Relaxed point defects in TiC2N4 (Pn-3m)

Each is one defect in a periodic cell, named by the atoms that it adds and removes. Nearby atoms may have rearranged, and its site needn't be the most stable one. Unless it was free, the lattice is the bulk crystal's, which may come from another functional.

One N vacancy (C16N31Ti8, charge +1), relaxed in r2SCAN:
55
Lattice="7.1449 -7.1449 -7.1449 7.1449 7.1449 -7.1449 7.1449 -7.1449 7.1449" pbc="T T T"
N 13.43 -0.852 -12.966
C 12.668 -1.621 -12.382
N 11.924 -2.372 -11.795
Ti 10.764 -3.525 -10.755
N 11.844 -4.63 -9.652
N 9.655 -2.451 -9.651
N 16.798 -2.512 -9.593
C 16.082 -1.81 -8.9
C 12.479 1.794 -8.898
N 15.366 -1.11 -8.206
N 13.173 1.072 -8.204
Ti 14.256 -0.033 -7.108
Ti 7.347 -6.941 -6.942
N 15.424 -6.081 -6.073
N 8.209 1.138 -6.077
N 13.113 -1.17 -6.045
C 8.653 -5.632 -5.636
C 12.375 -1.915 -5.44
C 16.07 -5.345 -5.347
C 8.944 1.78 -5.345
N 9.331 -4.963 -4.958
N 11.621 -2.676 -4.839
N 16.716 -4.609 -4.62
N 4.637 -2.45 -4.633
N 9.68 2.422 -4.614
Ti 10.544 -3.744 -3.743
Ti 10.767 -10.755 -3.523
Ti 3.534 -3.523 -3.524
N 11.617 -4.842 -2.671
N 9.449 -2.676 -2.666
N 11.918 -11.799 -2.372
N 4.638 -4.629 -2.446
N 2.494 -2.372 -2.366
C 12.375 -5.441 -1.913
C 8.847 -1.914 -1.912
C 16.083 -8.899 -1.808
C 5.39 1.794 -1.809
C 12.667 -12.384 -1.622
C 1.907 -1.621 -1.621
N 13.118 -6.042 -1.169
N 8.242 -1.17 -1.174
N 15.367 -8.202 -1.111
N 6.082 1.072 -1.113
N 13.432 -12.967 -0.856
N 1.322 -0.852 -0.859
Ti 14.257 -7.108 -0.031
Ti 7.18 -0.033 -0.032
N 13.176 -8.201 1.079
N 8.21 -6.082 1.138
N 6.082 -1.109 1.078
C 12.48 -8.899 1.795
C 8.941 -5.347 1.781
C 5.389 -1.81 1.794
N 9.671 -4.611 2.423
N 4.696 -2.512 2.509

One N vacancy (C16N31Ti8, charge -1, atomic moments summing to 1.6 μB), loosely relaxed in r2SCAN:
55
Lattice="7.1449 -7.1449 -7.1449 7.1449 7.1449 -7.1449 7.1449 -7.1449 7.1449" pbc="T T T"
N 13.455 -0.836 -12.868
C 12.686 -1.607 -12.325
N 11.912 -2.382 -11.775
Ti 10.777 -3.513 -10.765
N 11.768 2.506 -9.577
C 16.087 -1.821 -8.885
C 12.464 1.792 -8.878
N 15.37 -1.127 -8.187
N 13.161 1.076 -8.18
Ti 14.243 -0.044 -7.085
Ti 7.41 -6.89 -6.882
N 15.46 -6.102 -6.086
N 8.203 1.149 -6.079
N 13.112 -1.164 -6.047
C 8.64 -5.657 -5.649
C 12.346 -1.932 -5.485
C 16.07 -5.346 -5.346
C 8.943 1.782 -5.344
N 9.317 -4.952 -4.972
N 11.581 -2.7 -4.928
N 16.679 -4.591 -4.608
N 9.682 2.414 -4.61
Ti 10.485 -3.797 -3.804
Ti 10.781 -10.76 -3.51
Ti 3.525 -3.513 -3.51
N 11.595 -4.917 -2.692
N 9.359 -2.699 -2.706
N 16.794 -9.578 -2.515
N 4.712 2.507 -2.524
N 11.907 -11.769 -2.384
N 9.659 -9.658 -2.442
N 2.516 -2.38 -2.376
C 12.355 -5.488 -1.932
C 8.802 -1.932 -1.941
C 16.079 -8.886 -1.816
C 5.41 1.793 -1.826
C 12.679 -12.33 -1.61
C 1.966 -1.606 -1.602
N 13.118 -6.064 -1.169
N 8.24 -1.164 -1.174
N 15.362 -8.193 -1.112
N 6.106 1.077 -1.126
N 13.443 -12.881 -0.845
N 1.423 -0.835 -0.833
Ti 14.246 -7.094 -0.044
Ti 7.201 -0.044 -0.044
N 13.176 -8.193 1.072
N 6.099 -1.126 1.081
N 8.197 -6.102 1.178
C 12.473 -8.887 1.789
C 8.941 -5.346 1.783
C 5.403 -1.821 1.797
N 9.684 -4.592 2.388
N 11.775 -9.58 2.504
N 4.702 -2.516 2.513

One Ti vacancy (C16N32Ti7, charge -4), loosely relaxed in r2SCAN:
55
Lattice="7.1449 -7.1449 -7.1449 7.1449 7.1449 -7.1449 7.1449 -7.1449 7.1449" pbc="T T T"
N 13.212 -1.077 -13.112
C 12.508 -1.761 -12.456
N 11.747 -2.507 -11.747
Ti 10.747 -3.539 -10.748
Ti 10.695 3.588 -10.692
N 11.882 -4.635 -9.652
N 9.637 -2.437 -9.636
N 16.791 -2.511 -9.55
C 8.938 -1.756 -8.933
C 16.091 -1.805 -8.874
N 8.23 -1.067 -8.221
N 13.21 1.075 -8.205
Ti 7.147 -0.002 -7.146
N 13.222 -8.22 -6.06
N 15.343 -6.063 -6.06
N 8.224 -5.942 -6.079
N 6.062 -1.058 -6.054
N 13.205 -1.08 -6.076
N 8.223 1.066 -6.063
C 8.922 -5.303 -5.374
C 16.032 -5.349 -5.354
C 12.495 -1.796 -5.394
C 8.931 1.761 -5.357
C 12.54 -8.937 -5.35
C 5.351 -1.748 -5.347
N 16.712 -4.643 -4.657
N 11.794 -2.504 -4.721
N 9.63 2.448 -4.66
N 9.678 -4.606 -4.612
N 4.649 -2.431 -4.649
Ti 10.688 -3.599 -3.599
N 11.744 2.504 -2.562
N 11.789 -4.728 -2.5
N 2.552 -2.543 -2.528
N 9.566 -2.506 -2.49
N 4.66 -4.657 -2.435
C 12.472 1.721 -1.859
C 5.358 -5.359 -1.751
C 12.491 -5.406 -1.797
C 1.835 -1.787 -1.786
C 8.887 -1.8 -1.792
C 5.407 1.801 -1.803
N 13.145 1 -1.21
N 13.202 -6.092 -1.086
N 1.172 -1.091 -1.101
N 8.199 -1.085 -1.085
N 6.086 1.084 -1.09
N 8.238 -8.235 -1.044
Ti 7.146 -7.147 0.005
Ti 7.14 -0.001 -0.002
N 8.232 -6.065 1.064
C 8.944 -5.346 1.741
N 9.649 -4.636 2.409
N 4.723 -2.499 2.498
Ti 3.597 -3.598 3.597

One C vacancy (C15N32Ti8, charge -2), loosely relaxed in r2SCAN:
55
Lattice="7.1449 -7.1449 -7.1449 7.1449 7.1449 -7.1449 7.1449 -7.1449 7.1449" pbc="T T T"
N 13.497 -0.794 -12.78
C 12.718 -1.573 -12.28
N 11.922 -2.37 -11.769
N 16.795 -2.529 -9.572
N 11.751 2.506 -9.565
C 16.075 -1.836 -8.873
C 12.444 1.784 -8.868
N 15.356 -1.142 -8.177
N 13.138 1.063 -8.173
Ti 14.214 -0.073 -7.066
Ti 7.528 -6.773 -6.756
N 15.489 -6.121 -6.11
N 13.086 -1.202 -6.092
N 8.182 1.175 -6.104
N 8.579 -5.723 -5.711
C 12.289 -1.999 -5.582
C 16.076 -5.358 -5.358
C 8.93 1.787 -5.359
N 11.51 -2.777 -5.081
N 9.284 -4.992 -5.007
N 16.662 -4.595 -4.606
N 9.679 2.4 -4.614
Ti 10.334 -3.943 -3.959
Ti 10.794 -10.775 -3.495
Ti 3.501 -3.5 -3.496
N 11.52 -5.062 -2.767
N 9.205 -2.777 -2.78
N 16.796 -9.575 -2.54
N 4.724 2.51 -2.544
N 11.924 -11.753 -2.368
N 2.523 -2.369 -2.368
C 12.29 -5.58 -1.997
C 8.705 -1.999 -2
C 16.076 -8.881 -1.845
C 5.418 1.789 -1.848
C 12.716 -12.282 -1.575
C 2.012 -1.572 -1.571
N 13.082 -6.108 -1.204
N 8.194 -1.202 -1.204
N 6.112 1.067 -1.152
N 15.356 -8.188 -1.146
N 13.486 -12.799 -0.805
N 1.512 -0.793 -0.792
Ti 14.213 -7.085 -0.079
Ti 7.216 -0.073 -0.075
N 13.146 -8.187 1.064
N 6.109 -1.14 1.069
N 8.176 -6.121 1.205
C 12.448 -8.881 1.784
C 8.931 -5.358 1.786
C 5.415 -1.836 1.788
N 9.687 -4.596 2.368
N 11.753 -9.576 2.503
N 4.716 -2.53 2.508
Ti 10.793 -3.497 3.493

One C vacancy (C15N32Ti8, charge -1, atomic moments summing to 0.7 μB), loosely relaxed in r2SCAN:
55
Lattice="7.1449 -7.1449 -7.1449 7.1449 7.1449 -7.1449 7.1449 -7.1449 7.1449" pbc="T T T"
N 13.488 -0.805 -12.834
C 12.713 -1.581 -12.311
N 11.928 -2.368 -11.781
N 16.796 -2.527 -9.579
N 11.757 2.509 -9.572
C 16.076 -1.833 -8.88
C 12.449 1.785 -8.876
N 15.356 -1.138 -8.184
N 13.142 1.061 -8.18
Ti 14.216 -0.068 -7.076
Ti 7.479 -6.808 -6.814
N 15.476 -6.117 -6.105
N 13.08 -1.202 -6.081
N 8.184 1.167 -6.101
N 8.586 -5.711 -5.703
C 12.295 -1.989 -5.551
C 16.076 -5.358 -5.358
C 8.931 1.786 -5.359
N 9.276 -5.005 -5.014
N 11.52 -2.765 -5.028
N 16.675 -4.6 -4.612
N 9.678 2.406 -4.616
Ti 10.384 -3.908 -3.903
Ti 3.646 3.64 -3.642
Ti 10.783 -10.773 -3.504
Ti 3.506 -3.505 -3.499
N 11.53 -5.015 -2.764
N 9.258 -2.765 -2.774
N 16.795 -9.578 -2.533
N 4.721 2.511 -2.536
N 11.928 -11.763 -2.36
N 2.513 -2.367 -2.359
C 12.299 -5.554 -1.994
C 8.734 -1.989 -1.998
C 16.075 -8.883 -1.837
C 5.414 1.788 -1.84
C 12.707 -12.308 -1.578
C 1.983 -1.582 -1.574
N 13.079 -6.098 -1.212
N 8.204 -1.205 -1.213
N 15.355 -8.189 -1.137
N 6.106 1.063 -1.144
N 13.477 -12.846 -0.808
N 1.459 -0.806 -0.798
Ti 14.223 -7.088 -0.069
Ti 7.211 -0.067 -0.073
N 13.152 -8.189 1.064
N 6.101 -1.133 1.068
N 8.179 -6.118 1.192
C 12.455 -8.885 1.785
C 8.931 -5.359 1.786
C 5.407 -1.831 1.788
N 9.682 -4.6 2.379
N 11.761 -9.583 2.505
N 4.71 -2.527 2.508

One interstitial N atom (C16N33Ti8, charge +1), loosely relaxed in r2SCAN:
57
Lattice="7.1449 -7.1449 -7.1449 7.1449 7.1449 -7.1449 7.1449 -7.1449 7.1449" pbc="T T T"
N 16.816 -2.573 -9.646
C 16.085 -1.838 -9
C 12.367 1.92 -8.856
N 15.357 -1.102 -8.356
N 13.108 1.157 -8.275
Ti 14.255 -0.011 -7.245
N 9.703 -7.179 -7.085
Ti 14.369 -7.128 -7.122
N 10.766 -6.984 -6.837
N 13.163 -1.128 -6.162
N 8.208 1.028 -6.107
N 15.402 -5.986 -5.97
N 7.746 -5.939 -5.968
C 12.457 -1.857 -5.483
C 8.929 1.726 -5.417
C 8.548 -5.282 -5.316
C 16.027 -5.245 -5.245
N 11.753 -2.587 -4.809
N 9.361 -4.64 -4.679
N 9.652 2.425 -4.725
N 16.649 -4.489 -4.506
Ti 10.645 -3.64 -3.661
Ti 10.769 3.474 -3.6
Ti 17.669 -3.387 -3.397
N 16.822 -9.631 -2.584
N 11.746 -4.784 -2.601
N 11.903 2.298 -2.555
N 4.716 2.464 -2.553
N 9.683 -2.488 -2.501
N 4.467 -4.443 -2.287
N 16.287 -2.26 -2.284
C 12.652 1.559 -1.956
C 16.084 -8.988 -1.853
C 12.447 -5.468 -1.877
C 9.032 -1.757 -1.78
C 5.426 1.776 -1.839
C 15.542 -1.623 -1.641
N 13.421 0.805 -1.361
N 13.148 -6.157 -1.154
N 15.348 -8.347 -1.123
N 8.384 -1.022 -1.055
N 6.125 1.084 -1.118
Ti 0.191 -0.14 -0.145
Ti 14.241 -7.238 -0.034
N 13.439 -1.354 0.821
N 8.222 -6.099 1.027
N 13.104 -8.27 1.142
N 6.179 -1.156 1.1
C 12.666 -1.949 1.571
C 8.944 -5.402 1.719
C 5.461 -1.869 1.779
C 12.36 -8.849 1.902
N 11.917 -2.549 2.308
N 9.667 -4.703 2.41
N 4.732 -2.577 2.453
N 11.602 -9.424 2.68
Ti 10.773 -3.593 3.475

One interstitial N atom (C16N33Ti8, charge +3), loosely relaxed in r2SCAN:
57
Lattice="7.1449 -7.1449 -7.1449 7.1449 7.1449 -7.1449 7.1449 -7.1449 7.1449" pbc="T T T"
N 11.752 2.325 -9.796
N 11.69 -4.605 -9.665
N 16.738 -2.554 -9.577
C 12.471 1.66 -9.064
C 12.342 -5.336 -8.944
C 16.046 -1.839 -8.879
N 13.177 1.006 -8.339
N 12.977 -6.069 -8.219
N 15.359 -1.126 -8.182
Ti 14.273 0.008 -7.157
N 9.835 -7.132 -7.119
Ti 14.091 -7.139 -7.143
N 9.026 -6.392 -6.375
N 6.268 6.003 -6.099
N 15.153 -6.043 -6.026
N 13.181 -1.005 -5.984
N 8.193 0.996 -5.973
C 9.568 -5.551 -5.527
C 5.441 5.349 -5.429
C 15.835 -5.33 -5.331
C 12.493 -1.673 -5.255
C 8.884 1.699 -5.27
N 9.908 -4.769 -4.74
N 16.518 -4.603 -4.623
N 9.578 2.404 -4.563
N 11.792 -2.354 -4.52
Ti 17.872 -3.719 -3.719
Ti 10.651 3.525 -3.532
Ti 10.759 -3.414 -3.415
N 16.74 -9.528 -2.604
N 9.451 -2.482 -2.492
N 2.785 -2.351 -2.37
N 11.816 2.397 -2.41
N 11.787 -4.496 -2.326
C 16.043 -8.847 -1.878
C 12.575 -12.528 -1.76
C 8.751 -1.763 -1.794
C 12.49 -5.234 -1.651
C 2.454 -1.568 -1.578
N 15.348 -8.167 -1.156
N 13.406 -13.179 -1.092
N 8.052 -1.057 -1.11
N 13.179 -5.966 -0.988
N 1.902 -0.73 -0.736
Ti 14.271 -7.157 0
Ti 0.008 0.002 -0.005
N 13.184 -8.36 0.986
N 8.194 -5.99 1.017
N 5.854 -1.099 1.057
C 12.474 -9.076 1.645
C 8.888 -5.284 1.715
C 5.211 -1.829 1.778
N 11.751 -9.799 2.314
N 9.585 -4.576 2.415
N 11.832 -2.43 2.372
N 4.554 -2.558 2.496
Ti 10.652 -3.521 3.515

One interstitial N atom (C16N33Ti8, charge -1), loosely relaxed in r2SCAN:
57
Lattice="7.1449 -7.1449 -7.1449 7.1449 7.1449 -7.1449 7.1449 -7.1449 7.1449" pbc="T T T"
N 13.194 -1.094 -13.105
C 12.534 -1.738 -12.32
N 11.875 -2.383 -11.526
Ti 17.821 -3.543 -10.667
Ti 10.759 -3.525 -10.544
N 11.657 2.43 -9.74
N 18.879 -4.638 -9.577
N 11.799 -4.719 -9.527
N 9.626 -2.501 -9.428
C 12.432 1.831 -9.022
C 19.573 -5.376 -8.9
C 8.898 -1.776 -8.78
N 8.17 -1.054 -8.129
Ti 7.046 0.016 -7.03
N 15.554 -6.458 -6.329
N 8.233 -6.135 -6.189
N 13.379 -0.652 -5.884
N 8.127 1.017 -5.846
C 9.18 -5.513 -5.735
C 16.125 -5.681 -5.592
N 11.339 -4.527 -5.268
N 10.035 -4.834 -5.187
C 8.839 1.759 -5.201
C 12.721 -1.265 -5.055
N 16.706 -4.905 -4.853
N 9.549 2.499 -4.552
N 12.071 -1.845 -4.219
Ti 11.082 -3.466 -3.794
Ti 17.657 -3.739 -3.731
N 9.374 -2.814 -2.974
N 16.48 -2.712 -2.661
N 9.622 -9.548 -2.442
N 12.005 -4.4 -2.359
C 8.757 -2.151 -2.184
C 15.878 -1.966 -1.912
C 8.931 -8.826 -1.753
C 5.389 1.636 -1.818
C 12.606 -5.167 -1.655
N 8.105 -1.479 -1.379
N 6.12 0.845 -1.262
N 6.06 -5.912 -1.161
N 15.276 -1.223 -1.163
N 8.239 -8.102 -1.066
N 13.116 1.037 -1.081
N 13.212 -5.943 -0.922
Ti 7.199 -0.342 -0.244
Ti 7.224 -6.888 -0.028
Ti 14.246 -0.088 -0.041
N 8.409 -5.717 0.868
N 6.077 -1.329 0.933
N 13.015 -8.242 1.106
C 12.287 -8.977 1.737
C 9.045 -5.11 1.704
C 5.365 -1.939 1.7
N 11.554 -9.713 2.369
N 9.688 -4.495 2.53
N 4.648 -2.549 2.471

One interstitial N atom (C16N33Ti8, charge -3), loosely relaxed in r2SCAN:
57
Lattice="7.1449 -7.1449 -7.1449 7.1449 7.1449 -7.1449 7.1449 -7.1449 7.1449" pbc="T T T"
N 11.714 -2.454 -11.664
Ti 10.69 -3.537 -10.515
N 11.84 -4.696 -9.577
N 11.663 2.43 -9.629
N 9.627 -2.447 -9.397
C 12.375 1.759 -8.896
C 8.937 -1.756 -8.67
N 13.076 1.092 -8.169
N 8.246 -1.063 -7.955
Ti 7.048 0.098 -7.031
N 15.693 -6.363 -6.328
N 8.085 1.281 -5.908
N 7.942 -6.43 -5.752
N 11.072 -3.939 -5.801
N 13.554 -0.807 -5.786
C 16.227 -5.594 -5.559
C 8.86 1.946 -5.258
C 8.612 -5.802 -4.892
C 12.942 -1.477 -4.914
N 16.776 -4.825 -4.783
N 9.637 2.62 -4.599
Ti 10.874 -3.728 -4.168
N 9.256 -5.204 -4.092
N 12.358 -2.121 -4.103
Ti 10.819 -10.586 -3.607
Ti 17.719 -3.676 -3.615
N 9.44 -2.298 -3.412
N 12.1 -4.951 -2.941
N 9.78 -9.422 -2.553
N 11.889 -11.645 -2.479
N 16.563 -2.634 -2.546
C 8.881 -1.736 -2.525
C 12.66 -5.509 -2.053
C 9.036 -8.791 -1.817
C 15.939 -1.891 -1.801
C 5.43 1.708 -1.8
C 12.565 -12.356 -1.749
N 8.287 -1.139 -1.587
N 6.169 0.962 -1.198
N 8.297 -8.166 -1.088
N 13.253 -6.103 -1.114
N 15.323 -1.155 -1.063
N 13.238 -13.054 -1.026
Ti 7.364 -0.236 -0.315
Ti 7.211 -7.027 0.042
Ti 14.179 -0.068 0.053
N 6.328 -1.431 0.79
N 8.372 -5.773 0.925
N 12.878 -1.203 0.897
N 13 -8.108 1.199
C 5.563 -1.965 1.563
C 12.323 -8.88 1.841
C 8.961 -5.172 1.796
C 12.304 -1.823 1.766
N 4.797 -2.515 2.342
N 11.638 -9.654 2.49
N 9.56 -4.556 2.661

One interstitial N atom (C16N33Ti8, charge +2, atomic moments summing to 0.7 μB), loosely relaxed in r2SCAN:
57
Lattice="7.1449 -7.1449 -7.1449 7.1449 7.1449 -7.1449 7.1449 -7.1449 7.1449" pbc="T T T"
N 11.757 2.339 -9.79
N 11.705 -4.602 -9.674
N 16.753 -2.577 -9.553
C 12.469 1.667 -9.06
C 12.359 -5.332 -8.954
C 16.055 -1.856 -8.865
N 13.171 1.005 -8.334
N 15.361 -1.139 -8.177
Ti 14.271 0.006 -7.157
Ti 7.229 -7.137 -7.145
N 9.846 -7.141 -7.123
Ti 14.1 -7.142 -7.143
N 8.957 -6.368 -6.357
N 6.274 6.043 -6.075
N 15.171 -6.044 -6.028
N 13.179 -1.006 -5.984
N 8.201 0.99 -5.97
C 9.456 -5.532 -5.518
C 5.468 5.375 -5.411
C 15.86 -5.333 -5.336
C 12.49 -1.678 -5.252
C 8.897 1.689 -5.265
N 9.825 -4.747 -4.73
N 16.547 -4.608 -4.631
N 9.595 2.386 -4.554
N 11.792 -2.358 -4.518
Ti 17.853 -3.681 -3.686
Ti 10.733 -3.453 -3.451
Ti 10.673 3.505 -3.516
N 16.753 -9.52 -2.609
N 9.462 -2.491 -2.496
N 2.685 -2.379 -2.393
N 11.844 2.402 -2.413
N 11.79 -4.497 -2.338
C 16.053 -8.84 -1.884
C 8.765 -1.772 -1.795
C 12.489 -5.235 -1.662
C 2.324 -1.592 -1.603
N 15.355 -8.159 -1.164
N 13.414 -13.194 -1.091
N 8.066 -1.065 -1.108
N 5.863 1.085 -1.088
N 13.178 -5.971 -0.995
N 1.823 -0.754 -0.767
Ti 14.272 -7.156 0
N 13.18 -8.348 0.993
N 8.2 -5.984 1.01
N 5.878 -1.105 1.07
C 12.476 -9.071 1.657
C 8.899 -5.272 1.699
C 5.224 -1.832 1.788
N 11.761 -9.798 2.329
N 9.6 -4.556 2.388
N 11.855 -2.422 2.384
N 4.568 -2.562 2.505
Ti 10.673 -3.504 3.498
C 5.46 -5.388 5.384

One interstitial N atom (C16N33Ti8, charge -2, atomic moments summing to 0.7 μB), loosely relaxed in r2SCAN:
57
Lattice="7.1449 -7.1449 -7.1449 7.1449 7.1449 -7.1449 7.1449 -7.1449 7.1449" pbc="T T T"
N 11.711 -2.437 -11.653
Ti 10.677 -3.53 -10.523
N 11.824 -4.673 -9.563
N 11.685 2.427 -9.631
N 9.616 -2.453 -9.392
C 12.407 1.757 -8.912
C 8.927 -1.756 -8.671
N 13.122 1.09 -8.196
N 8.238 -1.058 -7.957
Ti 7.048 0.093 -7.026
N 15.649 -6.321 -6.305
N 13.52 -0.87 -5.855
N 8.088 1.257 -5.913
N 8.01 -6.396 -5.83
N 11.02 -3.877 -5.783
C 16.21 -5.562 -5.544
C 8.858 1.932 -5.265
C 8.699 -5.763 -5.008
C 12.9 -1.566 -5.029
N 16.782 -4.804 -4.778
N 9.629 2.614 -4.61
N 9.358 -5.16 -4.213
N 12.308 -2.23 -4.23
Ti 10.852 -3.714 -4.042
Ti 10.813 -10.604 -3.603
Ti 17.743 -3.672 -3.611
N 9.502 -2.346 -3.263
N 12.052 -4.913 -2.879
N 16.573 -2.639 -2.551
N 11.88 -11.674 -2.481
N 9.782 -9.433 -2.546
C 8.91 -1.755 -2.412
C 12.633 -5.488 -2.012
C 12.552 -12.397 -1.765
C 9.048 -8.781 -1.823
C 15.93 -1.903 -1.822
C 5.412 1.725 -1.793
N 8.287 -1.132 -1.527
N 6.147 0.977 -1.187
N 13.224 -13.111 -1.052
N 8.318 -8.132 -1.105
N 13.24 -6.091 -1.103
N 15.291 -1.17 -1.098
Ti 7.335 -0.2 -0.28
Ti 7.23 -7.031 0.025
Ti 14.178 -0.086 0.03
N 6.304 -1.38 0.822
N 8.357 -5.789 0.942
N 12.907 -1.201 0.92
N 13.022 -8.109 1.202
C 5.548 -1.942 1.585
C 12.343 -8.879 1.846
C 8.952 -5.181 1.805
C 12.315 -1.815 1.783
N 4.792 -2.515 2.353
N 11.657 -9.65 2.497
N 9.555 -4.56 2.662

One interstitial C atom (C17N32Ti8, charge +2), loosely relaxed in r2SCAN:
57
Lattice="7.1449 -7.1449 -7.1449 7.1449 7.1449 -7.1449 7.1449 -7.1449 7.1449" pbc="T T T"
N 11.758 2.325 -9.8
N 16.761 -2.612 -9.509
C 12.472 1.645 -9.076
C 16.061 -1.885 -8.833
N 13.172 0.977 -8.356
N 15.363 -1.159 -8.156
Ti 14.068 -7.138 -7.151
Ti 14.277 0.001 -7.154
C 9.776 -7.129 -7.126
N 8.944 -6.346 -6.337
N 6.297 6.032 -6.07
N 15.14 -6.034 -6.041
N 13.185 -0.991 -5.962
N 8.215 0.976 -5.958
C 9.432 -5.499 -5.489
C 15.859 -5.342 -5.36
C 5.489 5.374 -5.404
C 12.495 -1.661 -5.233
C 8.912 1.664 -5.241
N 9.801 -4.718 -4.705
N 16.574 -4.635 -4.666
N 11.793 -2.343 -4.501
N 9.608 2.35 -4.52
Ti 17.86 -3.704 -3.706
Ti 10.684 3.492 -3.497
Ti 10.745 -3.431 -3.432
N 16.748 -9.504 -2.628
N 9.492 -2.469 -2.456
N 4.529 2.53 -2.548
N 2.658 -2.407 -2.417
N 11.793 -4.495 -2.332
C 16.054 -8.829 -1.894
C 8.766 -1.765 -1.769
C 5.193 1.806 -1.831
C 12.499 -5.224 -1.652
C 2.311 -1.621 -1.629
N 15.362 -8.153 -1.162
N 8.038 -1.077 -1.096
N 5.851 1.082 -1.115
N 13.193 -5.951 -0.982
N 1.823 -0.774 -0.781
Ti 14.281 -7.153 0.005
Ti 0.112 0 -0.003
N 13.186 -8.348 0.995
N 8.206 -5.969 0.979
N 5.847 -1.094 1.073
C 12.479 -9.071 1.655
C 8.899 -5.243 1.662
C 5.191 -1.82 1.79
N 11.759 -9.796 2.325
N 9.593 -4.515 2.343
N 11.869 -2.413 2.396
N 4.53 -2.547 2.506
Ti 10.673 -3.494 3.478
N 4.748 -4.73 4.72
C 5.505 -5.387 5.371
N 6.304 -6.055 6.036

One interstitial C atom (C17N32Ti8, charge +1, atomic moments summing to 0.7 μB), loosely relaxed in r2SCAN:
57
Lattice="7.1449 -7.1449 -7.1449 7.1449 7.1449 -7.1449 7.1449 -7.1449 7.1449" pbc="T T T"
N 11.751 2.347 -9.77
N 16.774 -2.623 -9.502
C 12.464 1.666 -9.054
C 16.068 -1.89 -8.833
N 13.172 0.992 -8.338
N 15.368 -1.163 -8.166
Ti 14.263 0.001 -7.158
Ti 7.292 -7.142 -7.141
C 9.769 -7.138 -7.126
N 8.944 -6.32 -6.341
N 6.314 6.048 -6.058
N 15.127 -6.035 -6.046
N 13.186 -1.004 -5.979
N 8.221 0.983 -5.959
C 9.405 -5.473 -5.494
C 15.844 -5.344 -5.357
C 5.514 5.382 -5.398
C 12.489 -1.681 -5.256
C 8.917 1.662 -5.235
N 9.776 -4.687 -4.704
N 16.557 -4.642 -4.661
N 4.749 4.729 -4.749
N 11.786 -2.364 -4.533
N 9.616 2.34 -4.508
Ti 17.839 -3.686 -3.695
Ti 10.697 3.483 -3.482
Ti 10.721 -3.449 -3.442
N 16.754 -9.495 -2.641
N 4.53 2.528 -2.558
N 9.471 -2.465 -2.464
N 2.631 -2.438 -2.423
N 11.8 -4.522 -2.347
C 16.06 -8.826 -1.901
C 8.75 -1.766 -1.774
C 5.189 1.803 -1.837
C 12.502 -5.242 -1.663
C 2.271 -1.649 -1.631
N 15.369 -8.156 -1.163
N 8.026 -1.076 -1.092
N 5.848 1.082 -1.119
N 13.198 -5.962 -0.979
N 1.812 -0.801 -0.785
Ti 14.281 -7.154 0.003
Ti 6.921 0.003 -0.007
N 13.191 -8.339 0.988
N 8.213 -5.967 0.99
N 5.845 -1.097 1.078
C 12.484 -9.056 1.663
C 8.909 -5.239 1.661
C 5.189 -1.82 1.797
N 11.771 -9.774 2.338
N 9.61 -4.504 2.334
N 4.533 -2.547 2.518
Ti 10.686 -3.482 3.467
N 4.772 -4.727 4.725
C 5.53 -5.383 5.38
N 6.323 -6.052 6.047

N in place of one Ti atom (C16N33Ti7, charge +1, atomic moments summing to 1.3 μB), loosely relaxed in r2SCAN:
56
Lattice="7.1449 -7.1449 -7.1449 7.1449 7.1449 -7.1449 7.1449 -7.1449 7.1449" pbc="T T T"
N 13.919 -1.612 -11.925
C 12.908 -2.198 -11.599
N 11.884 -2.813 -11.273
N 13.109 -6.269 -7.991
Ti 14.374 -7.231 -6.977
N 8.512 -4.984 -6.929
N 13.289 -0.991 -6.267
C 9.147 -4.618 -5.962
N 8.237 1.153 -6.043
N 15.406 -6.028 -5.919
N 13.432 -8.418 -5.832
C 12.645 -1.637 -5.471
C 8.998 1.755 -5.321
C 16.047 -5.257 -5.242
N 9.805 -4.238 -4.986
N 11.992 -2.295 -4.677
N 16.684 -4.471 -4.555
N 9.775 2.349 -4.587
Ti 10.858 -3.374 -3.641
Ti 10.856 3.384 -3.477
Ti 3.385 3.286 -3.291
N 11.85 -4.614 -2.601
N 9.755 -2.339 -2.503
N 9.813 -9.807 -2.385
N 11.965 2.056 -2.401
N 16.593 -9.804 -2.331
N 4.489 -4.36 -2.311
C 15.527 -1.359 -2.311
N 14.592 -0.477 -2.167
N 4.359 2.092 -2.209
C 9.054 -8.999 -1.866
C 12.519 -5.294 -1.849
C 5.272 -5.153 -1.801
C 12.531 1.192 -1.834
C 15.929 -9.032 -1.664
C 9.059 -1.693 -1.744
C 5.162 1.485 -1.525
N 8.309 -8.206 -1.332
N 6.042 -5.934 -1.288
N 13.19 -5.979 -1.097
N 13.831 -0.589 -1.091
N 15.273 -8.25 -1.005
N 8.363 -1.044 -0.985
N 12.876 0.263 -0.989
Ti 7.207 -7.061 -0.275
Ti 14.23 -7.064 0.029
N 8.28 -6.023 0.84
N 13.096 -8.077 1.168
C 8.904 -5.406 1.691
C 12.38 -8.753 1.871
C 5.596 -2.008 1.98
N 9.522 -4.796 2.534
N 11.652 -9.422 2.588
N 4.914 -2.759 2.66
Ti 10.58 -10.501 3.659
N 9.265 -9.225 4.533
